Relaxed structures from a DFT study of these cases:
- the reaction C6H6N* + NH3 → aniline + NH2* at a full inhibitor layer of aniline (bound by aniline → C6H6N* + ½ H2; 1.9 per nm²) on bare Ru(0001)
- NH3 adsorbed on a full inhibitor layer of aniline (bound by aniline → C6H6N* + ½ H2; 1.9 per nm²) on bare Ru(0001)

They can include metastable forms and reference structures, such as a clean host or a free molecule. Learned potentials proposed many of the starting structures, and made any amorphous part.

A slab (C18H21N4Ru100), relaxed in r2SCAN+rVV10 with the first 50 atoms held:
143
Lattice="13.485 0 0 -6.7425 11.6784 0 0 0 25" pbc="T T F"
Ru 0 1.557 6
Ru 2.697 1.557 6
Ru 5.394 1.557 6
Ru 8.091 1.557 6
Ru 10.788 1.557 6
Ru -1.349 3.893 6
Ru 1.348 3.893 6
Ru 4.045 3.893 6
Ru 6.742 3.893 6
Ru 9.439 3.893 6
Ru -2.697 6.229 6
Ru 0 6.229 6
Ru 2.697 6.229 6
Ru 5.394 6.229 6
Ru 8.091 6.229 6
Ru -4.046 8.564 6
Ru -1.349 8.564 6
Ru 1.348 8.564 6
Ru 4.045 8.564 6
Ru 6.742 8.564 6
Ru -5.394 10.9 6
Ru -2.697 10.9 6
Ru 0 10.9 6
Ru 2.697 10.9 6
Ru 5.394 10.9 6
Ru 1.348 0.779 8.126
Ru 4.045 0.779 8.126
Ru 6.742 0.779 8.126
Ru 9.439 0.779 8.126
Ru 12.136 0.779 8.126
Ru 0 3.114 8.126
Ru 2.697 3.114 8.126
Ru 5.394 3.114 8.126
Ru 8.091 3.114 8.126
Ru 10.788 3.114 8.126
Ru -1.349 5.45 8.126
Ru 1.348 5.45 8.126
Ru 4.045 5.45 8.126
Ru 6.742 5.45 8.126
Ru 9.439 5.45 8.126
Ru -2.697 7.786 8.126
Ru 0 7.786 8.126
Ru 2.697 7.786 8.126
Ru 5.394 7.786 8.126
Ru 8.091 7.786 8.126
Ru -4.046 10.121 8.126
Ru -1.349 10.121 8.126
Ru 1.348 10.121 8.126
Ru 4.045 10.121 8.126
Ru 6.742 10.121 8.126
Ru -0.004 1.552 10.245
Ru 2.691 1.563 10.241
Ru 8.097 1.554 10.242
Ru -1.352 3.895 10.224
Ru 1.345 3.905 10.249
Ru 4.054 3.893 10.242
Ru 6.742 3.885 10.243
Ru 5.399 6.229 10.227
Ru -1.343 8.56 10.24
Ru 4.045 8.565 10.239
Ru -2.69 10.901 10.232
Ru 5.398 1.548 10.258
Ru 10.799 1.558 10.256
Ru 9.441 3.904 10.252
Ru -2.706 6.234 10.263
Ru 0.003 6.219 10.268
Ru 2.694 6.231 10.258
Ru 8.084 6.236 10.277
Ru -4.049 8.57 10.271
Ru 1.347 8.566 10.258
Ru 6.746 8.569 10.263
Ru -5.386 10.905 10.252
Ru -0.003 10.906 10.258
Ru 2.7 10.905 10.258
Ru 5.393 10.903 10.256
Ru 1.363 0.803 12.274
Ru 4.038 0.832 12.327
Ru 6.787 0.808 12.346
Ru 9.454 0.752 12.286
Ru 12.123 0.757 12.297
Ru 0.036 3.086 12.315
Ru 2.706 3.117 12.263
Ru 5.403 3.124 12.291
Ru 8.121 3.088 12.264
Ru 10.774 3.106 12.341
Ru 4.04 5.449 12.332
Ru -1.364 5.495 12.34
Ru 9.454 5.467 12.299
Ru -2.677 7.793 12.289
Ru 0.039 7.8 12.279
Ru 2.662 7.826 12.294
Ru 5.38 7.796 12.298
Ru -4.027 10.136 12.322
Ru 1.399 10.108 12.291
Ru 4.014 10.15 12.287
Ru 6.726 10.173 12.332
Ru 6.785 5.385 12.353
Ru 1.362 5.462 12.358
Ru 8.097 7.786 12.365
Ru -1.303 10.072 12.374
C -1.244 2.564 14.422
C 0.011 3.267 14.447
C 5.679 4.583 14.402
C -2.482 4.685 14.448
C 0.012 4.719 14.446
C 4.226 6.569 14.425
C 6.713 6.853 14.443
C 5.384 7.445 14.414
C -2.367 9.577 14.44
C -3.689 11.653 14.424
C 5.545 0.098 14.451
C 4.253 0.762 14.454
N 6.664 0.873 14.493
C 10.986 3.252 14.493
C 4.357 5.157 14.475
C -1.253 5.425 14.49
N 1.21 5.365 14.498
C 6.846 5.417 14.498
N 7.803 7.688 14.52
C -3.661 10.219 14.459
C -1.152 10.326 14.511
N 6.674 10.281 14.508
H 2.137 0.488 14.717
H 12.242 1.51 14.7
H 5.808 3.532 14.676
H 10.09 5.21 14.733
H 1.053 6.343 14.748
H 3.283 7.004 14.745
H -2.337 8.527 14.735
H 7.472 0.311 14.759
H 3.523 4.569 14.84
H 8.613 7.165 14.847
H 7.098 9.383 14.814
H 5.717 10.362 14.834
H 4.22 1.759 14.882
H 10.125 2.742 14.912
H 0.885 2.789 14.878
H 7.765 4.998 14.896
H -1.25 6.431 14.9
H 5.259 8.381 14.943
H -4.469 9.667 14.919
H -0.247 9.865 14.896
H -6.289 11.061 14.889

A slab (C18H21N4Ru100), relaxed in r2SCAN+rVV10 with the first 50 atoms held:
143
Lattice="13.485 0 0 -6.7425 11.6784 0 0 0 25" pbc="T T F"
Ru 0 1.557 6
Ru 2.697 1.557 6
Ru 5.394 1.557 6
Ru 8.091 1.557 6
Ru 10.788 1.557 6
Ru -1.349 3.893 6
Ru 1.348 3.893 6
Ru 4.045 3.893 6
Ru 6.742 3.893 6
Ru 9.439 3.893 6
Ru -2.697 6.229 6
Ru 0 6.229 6
Ru 2.697 6.229 6
Ru 5.394 6.229 6
Ru 8.091 6.229 6
Ru -4.046 8.564 6
Ru -1.349 8.564 6
Ru 1.348 8.564 6
Ru 4.045 8.564 6
Ru 6.742 8.564 6
Ru -5.394 10.9 6
Ru -2.697 10.9 6
Ru 0 10.9 6
Ru 2.697 10.9 6
Ru 5.394 10.9 6
Ru 1.348 0.779 8.126
Ru 4.045 0.779 8.126
Ru 6.742 0.779 8.126
Ru 9.439 0.779 8.126
Ru 12.136 0.779 8.126
Ru 0 3.114 8.126
Ru 2.697 3.114 8.126
Ru 5.394 3.114 8.126
Ru 8.091 3.114 8.126
Ru 10.788 3.114 8.126
Ru -1.349 5.45 8.126
Ru 1.348 5.45 8.126
Ru 4.045 5.45 8.126
Ru 6.742 5.45 8.126
Ru 9.439 5.45 8.126
Ru -2.697 7.786 8.126
Ru 0 7.786 8.126
Ru 2.697 7.786 8.126
Ru 5.394 7.786 8.126
Ru 8.091 7.786 8.126
Ru -4.046 10.121 8.126
Ru -1.349 10.121 8.126
Ru 1.348 10.121 8.126
Ru 4.045 10.121 8.126
Ru 6.742 10.121 8.126
Ru -0.004 1.553 10.245
Ru 2.69 1.562 10.24
Ru 8.098 1.551 10.241
Ru -1.35 3.892 10.223
Ru 4.052 3.894 10.238
Ru 6.742 3.885 10.241
Ru 5.398 6.227 10.233
Ru -1.342 8.561 10.243
Ru 4.046 8.562 10.242
Ru -2.691 10.903 10.231
Ru 5.398 1.549 10.26
Ru 10.799 1.556 10.252
Ru 1.342 3.909 10.257
Ru 9.443 3.903 10.253
Ru -2.707 6.233 10.262
Ru 0.002 6.223 10.256
Ru 2.694 6.23 10.258
Ru 8.084 6.236 10.274
Ru -4.05 8.571 10.27
Ru 1.346 8.567 10.259
Ru 6.745 8.567 10.262
Ru -5.387 10.906 10.252
Ru -0.004 10.906 10.257
Ru 2.697 10.903 10.258
Ru 5.393 10.903 10.256
Ru 9.455 0.749 12.285
Ru 1.359 0.809 12.275
Ru 4.04 0.832 12.33
Ru 6.789 0.804 12.346
Ru 12.118 0.757 12.294
Ru 0.027 3.087 12.318
Ru 2.706 3.11 12.26
Ru 5.401 3.13 12.289
Ru 8.123 3.084 12.262
Ru 10.776 3.101 12.347
Ru -1.362 5.499 12.332
Ru 9.46 5.468 12.297
Ru -2.68 7.798 12.286
Ru 0.043 7.795 12.282
Ru 2.668 7.823 12.29
Ru 5.381 7.789 12.301
Ru -4.028 10.138 12.322
Ru 1.398 10.111 12.29
Ru 4.014 10.144 12.286
Ru 6.723 10.174 12.331
Ru 6.793 5.378 12.364
Ru 1.359 5.463 12.358
Ru 4.042 5.451 12.358
Ru 8.095 7.79 12.362
Ru -1.302 10.071 12.37
C 5.806 4.535 14.397
C 0.01 4.67 14.439
C -2.475 4.814 14.418
C 6.737 6.847 14.443
C 5.387 7.393 14.416
C -2.366 9.562 14.434
C -3.678 11.643 14.428
C 5.557 0.077 14.452
C 4.268 0.746 14.456
N 6.677 0.849 14.495
C -1.399 2.606 14.461
C -0.095 3.221 14.465
C 10.891 3.381 14.501
C 4.462 5.065 14.483
N 1.206 5.322 14.488
C 6.932 5.42 14.5
C -1.198 5.467 14.463
C 4.259 6.469 14.45
N 7.802 7.714 14.514
C -3.656 10.21 14.459
C -1.145 10.304 14.508
N 6.652 10.277 14.505
H 2.148 0.479 14.723
H 12.014 1.557 14.747
H 5.972 3.493 14.682
H 1.928 4.65 14.741
H 10.141 5.406 14.707
H -2.338 8.511 14.728
H 7.485 0.283 14.754
H 3.303 6.853 14.795
H 7.087 9.383 14.808
H 5.692 10.341 14.824
H 4.243 1.742 14.888
H 0.736 2.674 14.902
H 9.987 2.947 14.912
H 3.713 4.41 14.912
H 7.874 5.043 14.888
H -1.104 6.467 14.873
H 8.625 7.218 14.853
H -4.469 9.664 14.919
H -0.244 9.836 14.892
H -6.327 11.065 14.889
H 5.236 8.322 14.952

A slab (C12H14N3Ru100), relaxed in r2SCAN+rVV10 with the first 50 atoms held:
129
Lattice="13.485 0 0 -6.7425 11.6784 0 0 0 25" pbc="T T F"
Ru 0 1.557 6
Ru 2.697 1.557 6
Ru 5.394 1.557 6
Ru 8.091 1.557 6
Ru 10.788 1.557 6
Ru -1.348 3.893 6
Ru 1.348 3.893 6
Ru 4.045 3.893 6
Ru 6.742 3.893 6
Ru 9.44 3.893 6
Ru -2.697 6.228 6
Ru 0 6.228 6
Ru 2.697 6.228 6
Ru 5.394 6.228 6
Ru 8.091 6.228 6
Ru -4.045 8.564 6
Ru -1.348 8.564 6
Ru 1.348 8.564 6
Ru 4.045 8.564 6
Ru 6.742 8.564 6
Ru -5.394 10.9 6
Ru -2.697 10.9 6
Ru 0 10.9 6
Ru 2.697 10.9 6
Ru 5.394 10.9 6
Ru 1.348 0.779 8.126
Ru 4.045 0.779 8.126
Ru 6.742 0.779 8.126
Ru 9.44 0.779 8.126
Ru 12.136 0.779 8.126
Ru 0 3.114 8.126
Ru 2.697 3.114 8.126
Ru 5.394 3.114 8.126
Ru 8.091 3.114 8.126
Ru 10.788 3.114 8.126
Ru -1.348 5.45 8.126
Ru 1.348 5.45 8.126
Ru 4.045 5.45 8.126
Ru 6.742 5.45 8.126
Ru 9.44 5.45 8.126
Ru -2.697 7.786 8.126
Ru 0 7.786 8.126
Ru 2.697 7.786 8.126
Ru 5.394 7.786 8.126
Ru 8.091 7.786 8.126
Ru -4.045 10.121 8.126
Ru -1.348 10.121 8.126
Ru 1.348 10.121 8.126
Ru 4.045 10.121 8.126
Ru 6.742 10.121 8.126
Ru 2.697 1.567 10.244
Ru -1.353 3.896 10.234
Ru 4.056 3.898 10.248
Ru -4.043 8.566 10.247
Ru -1.345 8.556 10.236
Ru 1.347 8.561 10.242
Ru 4.053 8.559 10.248
Ru 6.753 8.551 10.235
Ru -5.392 10.893 10.249
Ru -2.696 10.9 10.229
Ru -0.018 1.554 10.26
Ru 5.402 1.553 10.254
Ru 8.092 1.554 10.251
Ru 10.796 1.558 10.258
Ru 1.345 3.902 10.255
Ru 6.745 3.892 10.257
Ru 9.444 3.897 10.266
Ru -2.705 6.229 10.257
Ru 0.008 6.221 10.263
Ru 2.7 6.225 10.253
Ru 5.394 6.231 10.258
Ru 8.09 6.229 10.264
Ru -0.008 10.909 10.262
Ru 2.699 10.908 10.253
Ru 5.401 10.896 10.251
Ru 9.442 0.747 12.289
Ru 1.384 0.808 12.261
Ru 4.038 0.83 12.339
Ru 0.028 3.096 12.313
Ru 2.727 3.14 12.278
Ru 8.08 3.131 12.29
Ru 10.779 3.103 12.346
Ru 5.405 3.162 12.294
Ru 4.082 5.46 12.301
Ru 6.75 5.454 12.308
Ru 9.399 5.485 12.316
Ru -2.713 7.793 12.287
Ru 0.042 7.804 12.276
Ru 2.703 7.807 12.294
Ru 5.396 7.772 12.298
Ru 8.074 7.772 12.294
Ru -4.048 10.113 12.333
Ru -1.317 10.079 12.337
Ru 1.389 10.098 12.287
Ru 3.996 10.096 12.279
Ru 6.715 10.127 12.334
Ru 12.155 0.673 12.371
Ru 6.789 0.795 12.367
Ru -1.377 5.509 12.356
Ru 1.384 5.459 12.353
N 6.117 11.188 14.038
C 3.007 0.104 14.425
C 0.034 4.754 14.439
C -2.458 4.9 14.431
C 5.498 0.002 14.451
N 6.678 0.677 14.49
C 4.272 0.778 14.469
C -1.377 2.697 14.504
C -0.075 3.304 14.453
C 10.913 3.465 14.502
N 1.279 5.306 14.469
C -1.181 5.545 14.501
C -2.617 9.594 14.457
C -1.331 10.23 14.489
C -3.836 10.345 14.48
H 5.416 10.741 14.623
H 7.44 0.048 14.744
H 2.135 0.687 14.721
H 10.144 5.487 14.692
H -2.675 8.54 14.732
H -6.659 11.578 14.653
H 12.039 1.666 14.823
H 1.242 6.277 14.776
H 4.339 1.783 14.871
H 0.766 2.781 14.898
H 10.005 3.036 14.914
H -1.103 6.56 14.879
H -0.481 9.686 14.891
H -4.727 9.888 14.897

A slab (C18H18N3Ru100), relaxed in r2SCAN+rVV10 with the first 50 atoms held:
139
Lattice="13.485 0 0 -6.7425 11.6784 0 0 0 25" pbc="T T F"
Ru 0 1.557 6
Ru 2.697 1.557 6
Ru 5.394 1.557 6
Ru 8.091 1.557 6
Ru 10.788 1.557 6
Ru -1.349 3.893 6
Ru 1.348 3.893 6
Ru 4.045 3.893 6
Ru 6.742 3.893 6
Ru 9.439 3.893 6
Ru -2.697 6.229 6
Ru 0 6.229 6
Ru 2.697 6.229 6
Ru 5.394 6.229 6
Ru 8.091 6.229 6
Ru -4.046 8.564 6
Ru -1.349 8.564 6
Ru 1.348 8.564 6
Ru 4.045 8.564 6
Ru 6.742 8.564 6
Ru -5.394 10.9 6
Ru -2.697 10.9 6
Ru 0 10.9 6
Ru 2.697 10.9 6
Ru 5.394 10.9 6
Ru 1.348 0.779 8.126
Ru 4.045 0.779 8.126
Ru 6.742 0.779 8.126
Ru 9.439 0.779 8.126
Ru 12.136 0.779 8.126
Ru 0 3.114 8.126
Ru 2.697 3.114 8.126
Ru 5.394 3.114 8.126
Ru 8.091 3.114 8.126
Ru 10.788 3.114 8.126
Ru -1.349 5.45 8.126
Ru 1.348 5.45 8.126
Ru 4.045 5.45 8.126
Ru 6.742 5.45 8.126
Ru 9.439 5.45 8.126
Ru -2.697 7.786 8.126
Ru 0 7.786 8.126
Ru 2.697 7.786 8.126
Ru 5.394 7.786 8.126
Ru 8.091 7.786 8.126
Ru -4.046 10.121 8.126
Ru -1.349 10.121 8.126
Ru 1.348 10.121 8.126
Ru 4.045 10.121 8.126
Ru 6.742 10.121 8.126
Ru 2.691 1.562 10.237
Ru 8.098 1.551 10.247
Ru -1.35 3.891 10.224
Ru 4.052 3.896 10.25
Ru 6.746 3.884 10.247
Ru 5.397 6.227 10.228
Ru -1.343 8.558 10.245
Ru 4.041 8.562 10.249
Ru -2.693 10.903 10.226
Ru 5.399 1.549 10.261
Ru -0.005 1.553 10.254
Ru 10.798 1.553 10.253
Ru 1.343 3.906 10.259
Ru 9.441 3.899 10.253
Ru -2.707 6.232 10.261
Ru 0.004 6.223 10.257
Ru 2.697 6.232 10.263
Ru 8.084 6.233 10.272
Ru -4.043 8.566 10.262
Ru 1.35 8.567 10.259
Ru 6.745 8.561 10.25
Ru -5.388 10.904 10.255
Ru -0.002 10.907 10.263
Ru 2.699 10.907 10.258
Ru 5.398 10.9 10.259
Ru 9.449 0.75 12.29
Ru 12.142 0.719 12.312
Ru 1.342 0.786 12.295
Ru 4.032 0.831 12.323
Ru 0.024 3.082 12.315
Ru 2.702 3.114 12.265
Ru 5.411 3.117 12.291
Ru 8.115 3.086 12.27
Ru 10.772 3.095 12.342
Ru 4.05 5.437 12.333
Ru -1.358 5.495 12.324
Ru 9.452 5.458 12.298
Ru -2.68 7.791 12.288
Ru 0.041 7.799 12.284
Ru 2.668 7.833 12.302
Ru 5.393 7.817 12.312
Ru 8.11 7.8 12.349
Ru -4.044 10.136 12.316
Ru -1.311 10.084 12.346
Ru 1.4 10.106 12.292
Ru 4.036 10.153 12.298
Ru 6.721 10.158 12.286
Ru 6.781 0.799 12.358
Ru 6.785 5.392 12.358
Ru 1.358 5.462 12.36
C 2.973 0.044 14.413
C 5.469 0.054 14.447
C -0.009 4.644 14.435
C -2.493 4.755 14.417
C 5.678 4.782 14.416
C 4.336 6.86 14.434
C 6.825 6.991 14.444
C 5.534 7.655 14.443
C -2.554 9.591 14.446
C 4.208 0.774 14.453
N 6.62 0.782 14.494
C -1.389 2.56 14.453
C -0.096 3.194 14.462
C 10.893 3.322 14.498
N 1.186 5.297 14.485
C -1.225 5.428 14.458
C 4.39 5.43 14.473
C 6.886 5.544 14.498
N 7.948 7.76 14.486
C -3.805 10.292 14.469
C -1.295 10.279 14.495
H 2.059 0.574 14.688
H 12.044 1.507 14.732
H 5.734 3.729 14.702
H 1.901 4.613 14.723
H 10.113 5.333 14.706
H 3.401 7.334 14.732
H -2.565 8.536 14.726
H 7.404 0.19 14.768
H 8.741 7.187 14.775
H -4.682 9.78 14.847
H 4.225 1.774 14.873
H 0.74 2.657 14.9
H 9.992 2.874 14.903
H 7.782 5.083 14.902
H -1.149 6.428 14.873
H 5.502 8.656 14.862
H -0.423 9.773 14.899
H 3.595 4.896 14.971

A slab (C12H14N3Ru100), relaxed in r2SCAN+rVV10 with the first 50 atoms held:
129
Lattice="13.485 0 0 -6.7425 11.6784 0 0 0 25" pbc="T T F"
Ru 0 1.557 6
Ru 2.697 1.557 6
Ru 5.394 1.557 6
Ru 8.091 1.557 6
Ru 10.788 1.557 6
Ru -1.349 3.893 6
Ru 1.348 3.893 6
Ru 4.045 3.893 6
Ru 6.742 3.893 6
Ru 9.439 3.893 6
Ru -2.697 6.229 6
Ru 0 6.229 6
Ru 2.697 6.229 6
Ru 5.394 6.229 6
Ru 8.091 6.229 6
Ru -4.046 8.564 6
Ru -1.349 8.564 6
Ru 1.348 8.564 6
Ru 4.045 8.564 6
Ru 6.742 8.564 6
Ru -5.394 10.9 6
Ru -2.697 10.9 6
Ru 0 10.9 6
Ru 2.697 10.9 6
Ru 5.394 10.9 6
Ru 1.348 0.779 8.126
Ru 4.045 0.779 8.126
Ru 6.742 0.779 8.126
Ru 9.439 0.779 8.126
Ru 12.136 0.779 8.126
Ru 0 3.114 8.126
Ru 2.697 3.114 8.126
Ru 5.394 3.114 8.126
Ru 8.091 3.114 8.126
Ru 10.788 3.114 8.126
Ru -1.349 5.45 8.126
Ru 1.348 5.45 8.126
Ru 4.045 5.45 8.126
Ru 6.742 5.45 8.126
Ru 9.439 5.45 8.126
Ru -2.697 7.786 8.126
Ru 0 7.786 8.126
Ru 2.697 7.786 8.126
Ru 5.394 7.786 8.126
Ru 8.091 7.786 8.126
Ru -4.046 10.121 8.126
Ru -1.349 10.121 8.126
Ru 1.348 10.121 8.126
Ru 4.045 10.121 8.126
Ru 6.742 10.121 8.126
Ru 2.696 1.567 10.238
Ru -1.351 3.891 10.233
Ru 4.054 3.898 10.248
Ru 0.009 6.224 10.25
Ru -4.043 8.566 10.247
Ru -1.344 8.557 10.24
Ru 1.349 8.562 10.242
Ru 6.753 8.552 10.236
Ru -5.392 10.893 10.248
Ru -2.697 10.901 10.229
Ru -0.017 1.556 10.263
Ru 5.401 1.552 10.254
Ru 8.092 1.554 10.251
Ru 10.796 1.558 10.258
Ru 1.343 3.904 10.268
Ru 6.747 3.892 10.256
Ru 9.444 3.896 10.267
Ru -2.707 6.23 10.255
Ru 2.7 6.226 10.253
Ru 5.396 6.232 10.253
Ru 8.09 6.23 10.263
Ru 4.052 8.558 10.253
Ru -0.008 10.909 10.262
Ru 2.698 10.907 10.253
Ru 5.402 10.897 10.252
Ru 9.443 0.747 12.288
Ru 1.388 0.813 12.26
Ru 4.039 0.829 12.341
Ru 0.025 3.091 12.335
Ru 2.732 3.139 12.275
Ru 8.078 3.13 12.291
Ru 10.779 3.101 12.347
Ru 5.4 3.162 12.296
Ru -1.369 5.506 12.324
Ru 4.083 5.451 12.299
Ru 6.748 5.455 12.308
Ru 9.399 5.485 12.316
Ru -2.717 7.793 12.287
Ru 0.039 7.8 12.277
Ru 2.711 7.802 12.297
Ru 5.397 7.77 12.298
Ru 8.074 7.771 12.294
Ru -4.049 10.113 12.333
Ru -1.317 10.078 12.336
Ru 1.39 10.101 12.285
Ru 3.996 10.098 12.28
Ru 6.716 10.128 12.334
Ru 12.156 0.673 12.373
Ru 6.79 0.793 12.368
Ru 1.382 5.465 12.359
N 6.119 11.19 14.039
C 3.019 0.083 14.436
C 0.028 4.729 14.441
C -2.463 4.897 14.402
C -2.607 9.573 14.447
N 6.689 0.657 14.491
C 4.283 0.756 14.47
C -1.404 2.688 14.539
C -0.096 3.281 14.497
C 10.895 3.466 14.507
N 1.223 5.382 14.475
C -1.179 5.533 14.453
C -1.318 10.208 14.488
C -3.826 10.326 14.481
C -1.233 11.658 14.452
H 5.419 10.742 14.624
H 7.452 0.029 14.741
H 2.147 0.665 14.732
H 10.148 5.497 14.665
H -2.664 8.518 14.72
H -6.656 11.58 14.652
H 1.974 4.757 14.764
H -1.079 6.543 14.838
H 11.997 1.657 14.855
H 4.354 1.761 14.87
H 0.735 2.736 14.937
H 9.977 3.052 14.909
H -0.471 9.661 14.89
H -4.715 9.867 14.898
